Relaxed structures from a DFT study of Al(N(CH3)2)3 adsorbed on Al-terminated Al3Ta(110)

They can include metastable forms and reference structures, such as a clean host or a free molecule. Learned potentials proposed many of the starting structures, and made any amorphous part.

A slab (Al89C6H18N3Ta24), relaxed in rev-vdW-DF2 with the first 64 atoms held:
140
Lattice="13.8361 0 0 -3.2695 13.4442 0 0 0 27.5" pbc="T T F"
Al 2.39 0.84 6
Al 9.308 0.84 6
Al 0.252 2.521 6
Al 7.17 2.521 6
Al 5.032 4.201 6
Al 11.95 4.201 6
Al 2.893 5.882 6
Al 9.811 5.882 6
Al 0.755 7.562 6
Al 7.673 7.562 6
Al -1.383 9.243 6
Al 5.535 9.243 6
Al 3.397 10.923 6
Al 10.315 10.923 6
Al 1.259 12.604 6
Al 8.177 12.604 6
Al 0 0 7.36
Ta 6.918 0 7.36
Al 4.78 1.681 7.36
Ta 11.698 1.681 7.36
Ta 2.642 3.361 7.36
Al 9.56 3.361 7.36
Al 0.503 5.042 7.36
Ta 7.421 5.042 7.36
Ta -1.635 6.722 7.36
Al 5.283 6.722 7.36
Ta 3.145 8.403 7.36
Al 10.063 8.403 7.36
Al 1.007 10.083 7.36
Ta 7.925 10.083 7.36
Ta -1.131 11.764 7.36
Al 5.787 11.764 7.36
Al 2.39 0.84 8.72
Al 9.308 0.84 8.72
Al 0.252 2.521 8.72
Al 7.17 2.521 8.72
Al 5.032 4.201 8.72
Al 11.95 4.201 8.72
Al 2.893 5.882 8.72
Al 9.811 5.882 8.72
Al 0.755 7.562 8.72
Al 7.673 7.562 8.72
Al -1.383 9.243 8.72
Al 5.535 9.243 8.72
Al 3.397 10.923 8.72
Al 10.315 10.923 8.72
Al 1.259 12.604 8.72
Al 8.177 12.604 8.72
Ta 0 0 10.079
Al 6.918 0 10.079
Ta 4.78 1.681 10.079
Al 11.698 1.681 10.079
Al 2.642 3.361 10.079
Ta 9.56 3.361 10.079
Ta 0.503 5.042 10.079
Al 7.421 5.042 10.079
Al -1.635 6.722 10.079
Ta 5.283 6.722 10.079
Al 3.145 8.403 10.079
Ta 10.063 8.403 10.079
Ta 1.007 10.083 10.079
Al 7.925 10.083 10.079
Al -1.131 11.764 10.079
Ta 5.787 11.764 10.079
Al 2.391 0.838 11.387
Al 9.303 0.836 11.383
Al 0.25 2.521 11.41
Al 5.034 4.201 11.388
Al 11.946 4.202 11.416
Al 2.893 5.884 11.41
Al 9.809 5.876 11.417
Al 0.754 7.565 11.416
Al 7.672 7.56 11.414
Al -1.378 9.246 11.417
Al 5.537 9.241 11.408
Al 3.399 10.928 11.384
Al 10.317 10.925 11.413
Al 8.179 12.602 11.408
Al 7.165 2.515 11.454
Al 1.263 12.61 11.452
Ta 11.692 1.68 12.791
Ta 2.633 3.368 12.783
Ta 7.406 5.035 12.797
Ta 12.198 6.725 12.795
Ta 3.145 8.409 12.792
Ta 7.936 10.074 12.782
Ta -1.129 11.781 12.796
Ta 3.668 13.429 12.847
Al 5.817 11.739 12.936
Al 4.782 1.679 13.001
Al 9.529 3.34 13.033
Al 0.497 5.047 13.004
Al 5.281 6.735 12.99
Al 10.066 8.4 13.01
Al 1.02 10.118 13.032
Al 10.553 13.443 12.989
Al 9.332 0.796 13.98
Al 2.342 0.856 13.986
Al 0.236 2.532 14.048
Al 5.006 4.242 13.988
Al 2.88 5.894 14.048
Al 5.558 9.229 14.045
Al 3.445 10.91 13.983
Al 8.196 12.585 14.044
Al 11.939 4.204 14.053
Al 9.803 5.874 14.055
Al 7.674 7.548 14.051
Al 0.75 7.572 14.053
Al -1.377 9.254 14.054
Al 10.329 10.926 14.051
Al 7.137 2.544 14.21
Al 1.224 12.63 14.205
Al 6.764 0.11 15.718
H 5.917 11.676 15.776
N 6.983 2.092 16.165
N 1.616 12.886 16.161
H 3.753 1.238 16.344
H 9.079 1.741 16.444
H 4.979 2.794 16.357
H 2.425 10.923 16.446
H 8.551 3.423 16.742
H 0.663 11.058 16.718
C 5.683 11.852 16.838
C 3.894 0.279 16.862
C 8.267 2.361 16.858
C 5.945 2.864 16.876
H 6.223 3.933 16.924
C 1.633 11.573 16.85
H -0.357 13.214 16.899
N 4.538 12.716 16.978
H 5.518 10.857 17.309
H 6.595 12.279 17.312
H 4.207 0.486 17.902
H 8.189 2.131 17.933
H 5.814 2.5 17.911
H 1.821 11.696 17.929
C 4.234 12.937 18.378
H 6.633 0.16 18.502
H 4.003 11.989 18.909
H 5.086 13.402 18.922

A slab (Al89C6H18N3Ta24), relaxed in rev-vdW-DF2 with the first 64 atoms held:
140
Lattice="13.8361 0 0 -3.2695 13.4442 0 0 0 27.5" pbc="T T F"
Al 2.39 0.84 6
Al 9.308 0.84 6
Al 0.252 2.521 6
Al 7.17 2.521 6
Al 5.032 4.201 6
Al 11.95 4.201 6
Al 2.893 5.882 6
Al 9.811 5.882 6
Al 0.755 7.562 6
Al 7.673 7.562 6
Al -1.383 9.243 6
Al 5.535 9.243 6
Al 3.397 10.923 6
Al 10.315 10.923 6
Al 1.259 12.604 6
Al 8.177 12.604 6
Al 0 0 7.36
Ta 6.918 0 7.36
Al 4.78 1.681 7.36
Ta 11.698 1.681 7.36
Ta 2.642 3.361 7.36
Al 9.56 3.361 7.36
Al 0.503 5.042 7.36
Ta 7.421 5.042 7.36
Ta -1.635 6.722 7.36
Al 5.283 6.722 7.36
Ta 3.145 8.403 7.36
Al 10.063 8.403 7.36
Al 1.007 10.083 7.36
Ta 7.925 10.083 7.36
Ta -1.131 11.764 7.36
Al 5.787 11.764 7.36
Al 2.39 0.84 8.72
Al 9.308 0.84 8.72
Al 0.252 2.521 8.72
Al 7.17 2.521 8.72
Al 5.032 4.201 8.72
Al 11.95 4.201 8.72
Al 2.893 5.882 8.72
Al 9.811 5.882 8.72
Al 0.755 7.562 8.72
Al 7.673 7.562 8.72
Al -1.383 9.243 8.72
Al 5.535 9.243 8.72
Al 3.397 10.923 8.72
Al 10.315 10.923 8.72
Al 1.259 12.604 8.72
Al 8.177 12.604 8.72
Ta 0 0 10.079
Al 6.918 0 10.079
Ta 4.78 1.681 10.079
Al 11.698 1.681 10.079
Al 2.642 3.361 10.079
Ta 9.56 3.361 10.079
Ta 0.503 5.042 10.079
Al 7.421 5.042 10.079
Al -1.635 6.722 10.079
Ta 5.283 6.722 10.079
Al 3.145 8.403 10.079
Ta 10.063 8.403 10.079
Ta 1.007 10.083 10.079
Al 7.925 10.083 10.079
Al -1.131 11.764 10.079
Ta 5.787 11.764 10.079
Al 2.383 0.835 11.397
Al 0.247 2.518 11.415
Al 7.167 2.512 11.35
Al 5.03 4.197 11.403
Al 11.946 4.198 11.421
Al 2.893 5.881 11.409
Al 9.816 5.879 11.415
Al 0.756 7.574 11.415
Al 7.675 7.561 11.409
Al 5.534 9.245 11.364
Al -1.374 9.252 11.421
Al 3.401 10.93 11.419
Al 10.319 10.928 11.414
Al 8.178 12.61 11.41
Al 9.305 0.835 11.475
Al 1.26 12.605 11.461
Ta 11.686 1.673 12.818
Ta 2.627 3.369 12.777
Ta 7.425 5.032 12.779
Ta -1.629 6.727 12.793
Ta 3.166 8.402 12.779
Ta 7.939 10.077 12.775
Ta -1.125 11.785 12.819
Ta 3.64 13.433 12.833
Al 4.736 1.669 12.925
Al 0.501 5.051 13.005
Al 5.284 6.689 12.977
Al 10.075 8.404 13.004
Al 5.807 11.768 12.972
Al 10.552 13.442 12.993
Al 9.548 3.33 13.053
Al 1.053 10.15 13.085
Al 7.121 2.534 13.903
Al 5.595 9.161 13.938
Al 2.337 0.869 14.011
Al 5.007 4.215 14.027
Al 2.893 5.896 14.048
Al 7.699 7.542 14.044
Al 0.768 7.577 14.046
Al 8.184 12.604 14.037
Al 0.227 2.534 14.05
Al 11.943 4.208 14.06
Al 9.818 5.878 14.05
Al -1.368 9.249 14.059
Al 3.479 10.827 14.104
Al 10.327 10.924 14.053
Al 1.256 12.732 14.249
Al 9.249 0.817 14.279
Al 3.677 13.035 15.621
H 5.273 1.97 15.732
H 5.995 11.229 15.935
N 3.872 11.102 16.095
N 1.79 13.344 16.229
N 8.564 0.647 16.286
H 7.327 2.411 16.274
H 5.379 9.631 16.417
H 1.942 10.233 16.392
C 4.792 1.331 16.487
H 3.708 1.545 16.451
C 5.225 10.725 16.533
H 3.303 9.179 16.76
C 2.943 10.221 16.839
H 6.879 12.737 16.776
C 8.142 1.949 16.857
H 8.982 2.666 16.866
H 0.899 11.573 17.054
C 9.618 0.15 17.203
C 1.048 12.626 17.295
H 10.365 0.946 17.366
H 0.044 13.074 17.395
H 5.16 1.624 17.489
H 5.378 10.955 17.603
H 7.774 1.827 17.892
H 2.88 10.491 17.907
H 5.933 13.308 18.186
H 1.554 12.708 18.274

A slab (Al89C6H18N3Ta24), relaxed in rev-vdW-DF2 with the first 64 atoms held:
140
Lattice="13.8361 0 0 -3.2695 13.4442 0 0 0 27.5" pbc="T T F"
Al 2.39 0.84 6
Al 9.308 0.84 6
Al 0.252 2.521 6
Al 7.17 2.521 6
Al 5.032 4.201 6
Al 11.95 4.201 6
Al 2.893 5.882 6
Al 9.811 5.882 6
Al 0.755 7.562 6
Al 7.673 7.562 6
Al -1.383 9.243 6
Al 5.535 9.243 6
Al 3.397 10.923 6
Al 10.315 10.923 6
Al 1.259 12.604 6
Al 8.177 12.604 6
Al 0 0 7.36
Ta 6.918 0 7.36
Al 4.78 1.681 7.36
Ta 11.698 1.681 7.36
Ta 2.642 3.361 7.36
Al 9.56 3.361 7.36
Al 0.503 5.042 7.36
Ta 7.421 5.042 7.36
Ta -1.635 6.722 7.36
Al 5.283 6.722 7.36
Ta 3.145 8.403 7.36
Al 10.063 8.403 7.36
Al 1.007 10.083 7.36
Ta 7.925 10.083 7.36
Ta -1.131 11.764 7.36
Al 5.787 11.764 7.36
Al 2.39 0.84 8.72
Al 9.308 0.84 8.72
Al 0.252 2.521 8.72
Al 7.17 2.521 8.72
Al 5.032 4.201 8.72
Al 11.95 4.201 8.72
Al 2.893 5.882 8.72
Al 9.811 5.882 8.72
Al 0.755 7.562 8.72
Al 7.673 7.562 8.72
Al -1.383 9.243 8.72
Al 5.535 9.243 8.72
Al 3.397 10.923 8.72
Al 10.315 10.923 8.72
Al 1.259 12.604 8.72
Al 8.177 12.604 8.72
Ta 0 0 10.079
Al 6.918 0 10.079
Ta 4.78 1.681 10.079
Al 11.698 1.681 10.079
Al 2.642 3.361 10.079
Ta 9.56 3.361 10.079
Ta 0.503 5.042 10.079
Al 7.421 5.042 10.079
Al -1.635 6.722 10.079
Ta 5.283 6.722 10.079
Al 3.145 8.403 10.079
Ta 10.063 8.403 10.079
Ta 1.007 10.083 10.079
Al 7.925 10.083 10.079
Al -1.131 11.764 10.079
Ta 5.787 11.764 10.079
Al 2.399 0.846 11.417
Al 9.307 0.837 11.38
Al 0.253 2.522 11.411
Al 7.174 2.528 11.443
Al 5.037 4.208 11.442
Al 11.947 4.199 11.414
Al 2.891 5.88 11.379
Al 9.805 5.872 11.4
Al 0.751 7.562 11.411
Al 7.666 7.554 11.403
Al -1.384 9.246 11.416
Al 5.534 9.239 11.413
Al 3.398 10.925 11.411
Al 10.318 10.924 11.416
Al 1.262 12.615 11.417
Al 8.177 12.6 11.411
Ta 6.941 0.002 12.787
Ta 11.711 1.669 12.778
Ta 2.639 3.384 12.787
Ta 12.19 6.723 12.791
Ta 3.131 8.413 12.777
Ta 7.928 10.071 12.793
Ta -1.125 11.771 12.793
Ta 7.414 5.031 12.891
Al 0.013 0.003 13.007
Al 9.563 3.326 12.96
Al 0.473 5.035 12.986
Al 5.25 6.718 12.959
Al 10.058 8.396 13.016
Al 1.006 10.097 13.007
Al 5.788 11.732 12.986
Al 4.832 1.747 13.072
Al 9.361 0.766 13.975
Al 0.267 2.524 14.05
Al 2.809 5.916 13.974
Al 9.825 5.853 14.015
Al 0.728 7.58 14.047
Al 7.642 7.567 14.023
Al 3.396 10.938 14.05
Al 8.201 12.582 14.047
Al 2.405 0.857 14.05
Al 11.957 4.183 14.052
Al 5.515 9.245 14.052
Al -1.388 9.251 14.054
Al 10.324 10.921 14.054
Al 1.271 12.623 14.05
Al 7.266 2.454 14.179
Al 4.946 4.281 14.177
Al 7.135 4.68 15.831
H 9.612 3.45 15.983
H 5.343 6.801 15.987
N 7.595 2.752 16.135
N 5.156 4.676 16.137
H 9.157 7.027 16.257
H 3.71 6.227 16.434
H 9.452 1.732 16.45
H 4.4 2.721 16.548
H 5.884 1.546 16.556
C 9.007 2.741 16.571
C 4.796 6.043 16.567
C 4.351 3.74 16.949
H 3.288 4.043 16.911
H 7.435 0.803 16.95
C 6.88 1.758 16.962
N 7.88 5.633 17.207
C 8.874 6.676 17.267
H 9.086 3.02 17.636
H 5.033 6.188 17.636
H 9.81 6.342 17.766
H 8.51 7.568 17.822
H 6.784 2.089 18.011
H 4.669 3.732 18.006
H 6.761 4.413 18.53
C 7.509 5.221 18.55
H 8.382 4.849 19.129
H 7.076 6.059 19.137
